Relaxed surfaces of SrLa2O4 (I-42d)

Miller indices refer to the conventional cell with roughly a = 7.5 Å, c = 7.5 Å. A slab's termination, or an adsorbate's site, needn't be the most stable one. Unless it was free, the lattice is the bulk crystal's, which may come from another functional.

A (100) slab (12 La, 24 O and 6 Sr atoms), relaxed in r2SCAN with the first 16 atoms held:
42
Lattice="7.4551 0 0 0 7.5901 0 0 0 27.0252" pbc="T T F"
O 4.205 1.366 11.615
O 1.386 2.429 11.615
Sr 1.864 0 12.142
Sr 3.728 3.795 12.142
O 1.386 5.161 12.668
O 4.205 6.224 12.668
La 6.523 5.693 13.172
O 6.978 0.526 13.507
O 6.069 3.269 13.507
La 4.659 1.03 14.039
La 0.932 2.765 14.039
O 2.341 0.526 14.571
O 3.25 3.269 14.571
La 2.796 5.693 14.906
O 0.477 5.161 15.41
O 5.114 6.224 15.41
Sr 7.277 0.278 8.317
O 6.76 5.62 8.317
Sr 5.619 3.612 8.4
O 5.069 1.179 8.889
O 0.432 2.592 8.953
La 2.749 1.915 9.565
O 3.344 4.209 9.605
O 2.282 7.176 9.681
La 0.854 4.988 10.006
La 4.69 6.514 10.176
O 6.041 4.329 10.824
O 6.941 7.155 10.785
La 6.532 1.938 11.196
Sr 7.436 0.009 15.908
Sr 5.567 3.832 15.886
O 5.198 1.514 16.347
O 0.604 2.349 16.733
La 2.872 1.682 17.06
O 2.353 6.817 17.107
O 3.154 4.125 17.501
La 0.91 4.932 17.743
La 4.602 6.166 18.026
O 6.792 7.043 18.162
O 6.207 4.117 18.292
La 6.209 1.731 18.529
O 4.217 0.788 18.875

A (100) slab (24 La, 48 O and 12 Sr atoms), relaxed in r2SCAN with the first 32 atoms held:
84
Lattice="7.5901 0 0 0 14.9101 0 0 0 27.0252" pbc="T T F"
La 6.56 2.796 11.615
La 4.825 6.523 11.615
La 6.56 10.251 11.615
La 4.825 13.978 11.615
O 7.064 0.477 12.147
O 4.322 1.386 12.147
O 7.064 7.932 12.147
O 4.322 8.841 12.147
La 1.898 0.932 12.482
La 1.898 8.387 12.482
O 1.366 3.25 12.986
O 2.429 6.069 12.986
O 1.366 10.705 12.986
O 2.429 13.524 12.986
Sr 3.795 3.728 13.513
Sr 0 5.591 13.513
Sr 3.795 11.183 13.513
Sr 0 13.046 13.513
O 6.224 3.25 14.039
O 5.161 6.069 14.039
O 6.224 10.705 14.039
O 5.161 13.524 14.039
La 5.693 0.932 14.543
La 5.693 8.387 14.543
O 0.526 0.477 14.878
O 3.269 1.386 14.878
O 0.526 7.932 14.878
O 3.269 8.841 14.878
La 1.03 2.796 15.41
La 2.765 6.523 15.41
La 1.03 10.251 15.41
La 2.765 13.978 15.41
O 3.994 4.22 8.059
La 3.165 6.173 8.08
O 3.994 11.675 8.059
La 3.165 13.628 8.08
O 0.925 5.613 8.41
O 0.925 13.068 8.41
La 6.336 4.622 8.685
La 6.336 12.077 8.685
O 5.325 6.711 9.048
O 5.325 14.166 9.048
O 6.214 2.415 9.36
O 6.214 9.87 9.36
Sr 0.062 0.327 9.55
Sr 0.062 7.782 9.55
Sr 3.828 2.073 9.626
Sr 3.828 9.528 9.626
O 2.67 7.004 10.216
O 2.67 14.459 10.216
O 1.455 2.336 10.37
O 1.455 9.791 10.37
La 1.86 4.625 10.834
La 1.86 12.08 10.834
O 7.087 5.071 11.03
O 7.087 12.526 11.03
O 4.224 4.225 11.114
O 4.224 11.68 11.114
O 3.366 4.225 15.911
O 3.366 11.68 15.911
O 0.503 5.071 15.996
O 0.503 12.526 15.996
La 5.73 4.625 16.191
La 5.73 12.08 16.191
O 6.136 2.336 16.656
O 6.136 9.791 16.656
O 4.92 7.004 16.809
O 4.92 14.459 16.809
Sr 3.762 2.073 17.399
Sr 3.762 9.528 17.399
Sr 7.528 0.327 17.475
Sr 7.528 7.782 17.475
O 1.377 2.415 17.665
O 1.377 9.87 17.665
O 2.265 6.711 17.977
O 2.265 14.166 17.977
La 1.254 4.622 18.34
La 1.254 12.077 18.34
O 6.665 5.613 18.615
O 6.665 13.068 18.615
La 4.425 6.173 18.945
La 4.425 13.628 18.945
O 3.596 4.22 18.966
O 3.596 11.675 18.966

A (100) slab (12 La, 24 O and 6 Sr atoms), relaxed in r2SCAN with the first 17 atoms held:
42
Lattice="7.4551 0 0 0 7.5901 0 0 0 26.6896" pbc="T T F"
La 2.796 1.898 11.279
O 3.25 4.322 11.615
O 2.341 7.064 11.615
La 0.932 4.825 12.147
La 4.659 6.56 12.147
O 6.069 4.322 12.679
O 6.978 7.064 12.679
La 6.523 1.898 13.014
O 4.205 1.366 13.518
O 1.386 2.429 13.518
Sr 1.864 0 14.044
Sr 3.728 3.795 14.044
O 1.386 5.161 14.571
O 4.205 6.224 14.571
La 6.523 5.693 15.075
O 6.978 0.526 15.41
O 6.069 3.269 15.41
O 6.872 0.639 8.019
O 6.174 3.156 8.019
La 4.752 1.368 8.311
La 0.839 2.427 8.311
O 2.426 0.497 8.865
O 3.166 3.298 8.865
La 2.796 5.693 9.299
O 0.634 5.127 9.916
O 4.958 6.258 9.916
Sr 5.709 3.956 10.141
Sr 7.337 7.429 10.141
O 5.111 1.467 10.813
O 0.481 2.328 10.813
La 4.717 1.054 15.809
La 0.874 2.741 15.809
O 2.47 0.491 16.704
O 3.122 3.304 16.704
La 2.796 5.693 16.661
O 0.505 5.315 17.297
O 5.086 6.07 17.297
Sr 6.072 3.843 17.982
Sr 6.974 7.542 17.982
O 5.005 1.596 18.186
O 0.587 2.199 18.186
La 2.796 1.898 18.523

A (211) slab (16 La, 32 O and 8 Sr atoms), relaxed in r2SCAN with the first 20 atoms held:
56
Lattice="6.5345 0 0 -0.1555 10.6378 0 0 0 27.9473" pbc="T T F"
O 2.434 6.716 12.402
O 5.686 2.788 12.46
La 3.239 4.143 12.508
Sr 0 5.416 12.475
La 4.38 0.765 12.795
La 1.091 8.745 12.927
O 2.518 2.149 13.696
O 5.702 7.471 13.694
O 3.504 9.388 13.949
O 0.293 0.141 13.999
O 1.444 4.726 14.436
O 4.712 4.723 14.429
La 0.106 2.723 14.758
Sr 3.267 6.769 14.792
O 4.716 1.43 15.491
O 1.278 8.139 15.55
Sr 2.282 0.129 15.564
La 5.366 9.494 15.597
La -0.028 6.116 15.884
La 3.373 3.458 16.016
O 2.915 0.416 7.946
Sr 5.258 6.356 8.226
O 3.705 4.394 8.421
O 0.469 4.569 8.365
La 2.237 2.519 8.506
O 0.517 7.533 9.129
O 3.534 7.995 9.238
La 1.614 9.501 9.209
O 0.316 1.39 9.347
Sr 4.693 10.628 9.314
La 2.11 5.827 9.507
La 5.557 3.452 9.875
O 3.676 1.977 10.432
O 4.711 5.549 10.89
O 1.429 4.021 10.952
O 5.861 9.792 11.349
O 2.577 9.893 11.294
La 4.291 7.975 11.618
Sr 1.141 1.364 11.728
O 1.468 2.204 16.62
O 4.748 7.553 16.674
O 5.772 3.964 16.979
O 2.629 5.448 17.105
O 0.044 10.224 17.514
O 3.418 10.101 17.723
Sr 5.198 1.489 17.949
La 2.422 7.807 18.079
O 0.253 6.412 18.443
La 1.18 3.993 18.517
O 3.268 2.931 18.654
Sr 4.555 5.033 18.868
La 1.849 0.567 19.014
La 5.722 8.415 19.013
O 0.295 2.209 19.541
O 3.917 7.141 19.603
O 1.231 9.114 19.761

A (321) slab (24 La, 48 O and 12 Sr atoms), relaxed in r2SCAN with the first 29 atoms held:
84
Lattice="6.5345 0 0 -2.4373 16.2214 0 0 0 28.8927" pbc="T T F"
La -1.191 12.512 12.458
La 1.943 15.146 12.835
O 5.686 0.975 12.892
O 3.42 11.116 12.969
La 4.358 6.251 13.11
La 3.239 2.296 13.196
O -0.837 8.28 13.174
O 2.43 8.277 13.167
Sr 0 3.551 13.406
O 2.434 4.842 13.583
O 1.222 12.949 13.584
Sr 0.985 10.218 13.913
O -2.145 14.305 13.898
O 2.518 0.112 13.983
La 1.091 6.733 14.484
La 4.225 9.368 14.861
O -1.004 11.418 14.918
O 5.702 5.337 14.995
La 0.106 0.473 15.136
O 1.444 2.501 15.2
O 4.712 2.499 15.193
La 3.084 12.739 15.222
Sr -0.155 13.995 15.432
O 3.504 7.171 15.61
O 2.279 15.285 15.609
Sr 3.267 4.439 15.939
O 0.137 8.526 15.924
O 2.363 10.555 16.009
La 3.373 0.955 16.51
O 0.161 15.744 8.221
O 0.908 12.625 8.941
La 2.109 1.605 9.036
La -0.044 10.474 9.086
La -0.958 13.98 9.207
O 3.615 3.463 9.27
O 0.37 3.91 9.344
Sr 2.175 15.263 9.335
O 0.114 0.427 9.561
Sr 5.257 5.754 9.63
O -0.647 8.258 9.631
O 2.065 9.824 9.92
O 4.673 11.731 9.967
La 5.443 2.38 10.384
O 3.572 0.762 10.784
La 2.096 4.594 10.782
O 3.301 6.687 10.895
La 2.236 12.033 10.933
O 3.457 14.119 11.117
La 1.049 8.049 11.23
Sr 4.185 9.207 11.192
O 0.152 14.178 11.193
O 0.157 10.678 11.603
O 1.39 2.483 11.655
O 0.168 5.907 11.827
Sr -1.357 16.105 11.851
O 4.53 3.899 12.013
La -0.078 3.518 16.833
O 1.262 5.579 16.972
O -0.98 15.822 16.951
La 0.04 10.802 17.075
La 5.394 6.91 17.21
O 4.426 12.995 17.302
O 1.227 12.919 17.538
O 5.711 1.268 17.652
Sr 2.191 7.945 17.758
O 4.604 9.368 17.779
O 2.45 2.715 18.002
O 4.737 4.693 17.954
Sr 2.783 14.936 18.044
La 3.268 11.225 18.44
O 1.32 9.942 18.861
La -0.583 13.775 19.019
La 1.131 1.019 19.126
O 0.807 16.16 19.095
La 2.078 4.87 19.233
O 3.702 6.777 19.372
O 0.227 6.934 19.357
Sr 4.413 2.115 19.587
O -1.305 11.569 19.64
O 0.12 3.428 19.707
O -2.124 15.202 19.78
Sr -0.637 9.198 19.962
La 5.269 5.349 20.3
O 3.519 3.995 20.748

A (110) slab (16 La, 32 O and 8 Sr atoms), relaxed in r2SCAN with the first 18 atoms held:
56
Lattice="7.4551 0 0 0 10.7341 0 0 0 26.3741" pbc="T T F"
O 1.386 0.593 11.841
O 6.978 3.277 11.849
O 5.114 5.96 11.841
O 3.25 8.644 11.849
La 6.523 0.613 12.574
O 4.205 1.346 12.594
La 2.796 5.98 12.574
O 0.477 6.713 12.594
Sr 1.864 2.684 13.187
Sr 5.591 8.051 13.187
O 4.205 4.021 13.78
La 6.523 4.754 13.8
O 0.477 9.389 13.78
La 2.796 10.121 13.8
O 6.978 2.09 14.525
O 1.386 4.774 14.533
O 3.25 7.457 14.525
O 5.114 10.141 14.533
Sr 5.69 3.043 7.991
La 6.758 9.721 8.351
O 0.47 3.763 8.548
O 4.601 9.224 8.47
La 2.62 4.694 8.816
O 3.432 2.44 9.141
O 4.926 4.973 9.135
O 1.363 10.305 9.221
O 6.252 1.19 9.305
O 6.967 7.667 9.299
La 1.032 1.839 9.885
La 4.619 7.472 9.922
Sr 3.873 0.073 10.116
O 2.309 6.581 10.06
Sr 7.297 5.448 10.389
O 2.365 4.026 11.143
La 1.01 8.689 11.053
O 6.093 9.511 11.163
La 4.641 3.33 11.284
La 0.914 7.404 15.09
O 2.366 1.224 15.211
O 6.092 6.708 15.231
La 4.737 2.045 15.321
Sr 3.569 5.286 15.985
O 6.037 4.153 16.314
Sr 0.145 10.661 16.258
La 0.891 3.263 16.452
La 4.759 8.895 16.489
O 3.239 3.067 17.075
O 2.524 9.544 17.069
O 5.091 0.429 17.153
O 1.199 5.761 17.239
O 7.159 8.294 17.233
La 6.347 6.04 17.558
O 4.197 6.971 17.826
O 0.873 1.51 17.904
La 3.03 1.013 18.023
Sr 1.963 7.691 18.383

A (001) slab (12 La, 24 O and 6 Sr atoms), relaxed in r2SCAN with the first 16 atoms held:
42
Lattice="7.5901 0 0 0 7.5901 0 0 0 26.8226" pbc="T T F"
La 5.693 1.03 11.548
La 1.898 6.56 11.548
O 3.269 1.366 12.002
O 4.322 6.224 12.002
Sr 3.795 3.795 12.479
O 6.224 3.269 12.957
O 1.366 4.322 12.957
La 1.03 1.898 13.411
La 6.56 5.693 13.411
O 6.224 0.526 13.866
O 1.366 7.064 13.866
Sr 3.795 0 14.343
O 3.269 2.429 14.821
O 4.322 5.161 14.821
La 5.693 2.765 15.275
La 1.898 4.825 15.275
La 6.008 2.586 8.073
O 0.469 2.024 8.338
O 6.27 4.899 8.29
Sr 0.042 7.04 8.7
O 5.421 0.426 9.097
O 2.438 7.222 9.354
La 4.495 5.722 9.587
La 2.562 1.93 9.738
O 5.123 3.08 10.14
O 2.463 4.342 10.223
Sr 7.576 3.87 10.655
O 0.533 1.452 11.142
O 7.122 6.217 11.07
O 0.533 2.343 15.681
O 7.122 5.168 15.752
Sr 7.576 7.515 16.168
O 2.463 7.043 16.6
O 5.123 0.715 16.683
La 2.562 1.865 17.085
La 4.495 5.663 17.236
O 2.438 4.163 17.469
O 5.421 3.369 17.725
Sr 0.042 4.345 18.122
O 0.469 1.771 18.484
O 6.27 6.486 18.532
La 6.008 1.209 18.749

A (301) slab (20 La, 40 O and 10 Sr atoms), relaxed in r2SCAN with the first 28 atoms held:
70
Lattice="7.5901 0 0 3.7951 11.809 0 0 0 29.1142" pbc="T T F"
O 5.161 4.358 12.612
La 1.03 0.818 12.858
O 8.956 9.087 13.105
O 3.269 1.982 13.815
La 5.693 6.391 13.834
Sr 3.795 9.37 13.757
O 8.117 5.853 14.005
O 10.019 11.756 14.01
O 8.117 2.842 14.107
La 2.765 4.348 14.056
O 6.224 8.748 14.102
La 5.693 2.304 14.278
O 3.269 6.714 14.297
Sr 7.59 11.135 14.356
O 5.161 11.418 15.007
La 8.62 7.878 15.254
O 5.161 4.337 15.5
La 1.898 1.642 16.229
Sr 7.59 4.62 16.152
O 3.269 9.041 16.21
O 4.322 1.104 16.401
O 6.224 7.007 16.406
O 2.429 3.999 16.498
O 8.117 9.902 16.503
La 10.355 11.407 16.452
O 7.064 1.964 16.693
La 5.693 9.364 16.674
Sr 3.795 6.385 16.751
O 0.999 1.869 8.085
La 2.006 3.748 9.019
O 2.619 6.249 9.104
Sr 7.808 6.975 9.053
La 6.517 2.132 9.157
Sr 3.462 8.631 9.288
O 5.789 9.285 9.254
O 10.63 11.462 9.26
O 4.334 3.309 9.362
O 7.313 4.394 9.405
La 5.3 11.696 9.431
O 8.85 8.78 10.315
La 4.691 5.45 10.525
O 1.449 1.99 10.753
O 6.958 6.636 11.32
La 9.531 10.974 11.372
O 6.214 1.649 11.511
Sr 3.805 2.215 11.483
O 4.187 7.559 11.528
La 6.444 9.064 11.497
O 7.184 11.479 11.537
O 2.483 4.678 11.582
O 4.377 10.639 11.645
Sr 7.615 4.071 11.915
La 9.433 7.06 11.994
O 9.024 6.634 17.243
La 4.799 3.127 17.652
O 4.992 11.435 17.809
O 2.688 2.305 18.65
O 7.237 4.264 18.635
La 9.133 8.616 18.625
O 4.287 5.063 18.765
O 4.094 8.006 18.807
Sr 7.356 11.716 18.946
La 1.876 4.906 19.004
La 6.226 6.576 19.013
O 6.723 9.155 18.962
O 9.904 10.903 19.028
Sr 8.061 1.583 19.269
O 8.379 6.742 19.926
La 4.524 10.059 19.895
O 1.707 0.016 20.589

A (312) slab (24 La, 48 O and 12 Sr atoms), relaxed in r2SCAN with the first 29 atoms held:
84
Lattice="6.5345 0 0 1.9708 16.2847 0 0 0 28.8737" pbc="T T F"
La 2.254 3.805 12.359
O 2.434 15.414 12.862
La 5.655 1.22 12.993
O 6.927 5.335 12.982
O 2.585 8.001 13.213
O 5.852 8.006 13.219
Sr 7.675 10.08 13.18
Sr 6.534 14.151 13.18
La 3.239 12.908 13.454
O 4.701 3.421 13.659
O 5.686 11.568 13.665
O 1.533 2.046 13.874
La 4.514 6.1 13.916
O 3.731 0.116 13.988
La 4.38 9.645 14.377
O 2.59 4.969 14.88
La 1.246 7.06 15.011
O 2.518 11.175 15
Sr 6.69 3.706 15.198
O 4.712 13.841 15.231
O 7.979 13.846 15.237
Sr 3.267 15.92 15.198
La 3.395 2.463 15.472
O 5.842 1.123 15.683
O 6.827 9.261 15.677
O 3.659 7.886 15.892
La 6.64 11.94 15.934
O 5.857 5.956 16.006
La 6.507 15.485 16.395
O 3.862 0.51 8.229
O 4.422 3.697 8.949
Sr 5.229 14.597 8.889
Sr 2.447 2.364 9.092
La 3.596 5.778 9.21
O 6.942 12.632 9.317
O 3.59 12.282 9.411
La 5.511 1.072 9.476
O 3.161 15.972 9.607
O 2.583 8.13 9.724
La 2.074 10.546 9.81
O 5.639 6.574 10.011
O 1.679 4.73 10.125
La 2.068 13.976 10.322
O 6.727 15.578 10.798
O 6.732 9.704 10.887
La 5.428 11.773 10.897
Sr 5.723 4.204 11.006
O 3.807 1.995 11.243
O 0.562 2.09 11.212
La 1.015 7.09 11.207
Sr 4.443 8.318 11.247
O 4.511 13.873 11.699
La 2.342 0.157 11.757
O 3.691 5.669 11.752
O 3.502 10.526 11.895
O 7.918 12.496 12.047
O 2.794 0.711 16.952
La 3.299 13.013 16.972
Sr 3.494 5.652 17.06
Sr 2.388 9.608 17.081
O 4.736 10.933 17.056
O 1.477 3.475 17.438
O 1.447 7.114 17.747
O 2.326 15.267 17.69
O 4.821 3.471 17.77
La 5.668 8.625 17.783
O 1.45 11.741 17.958
La 6.376 1.481 18.054
O 5.842 13.848 18.07
La 6.605 5.236 18.332
O 4.712 6.722 18.878
Sr 4.439 15.646 19.14
La 2.912 2.988 19.223
O 4.746 0.295 19.269
O 3.741 9.491 19.394
Sr 5.325 11.717 19.377
O 7.31 9.268 19.487
O 3.29 13.124 19.596
La 7.672 14.399 19.564
O 1.43 1.453 19.733
O 1.998 5.128 19.753
La 2.588 7.46 19.76
La 2.038 11.107 20.169
O 7.002 12.594 20.801
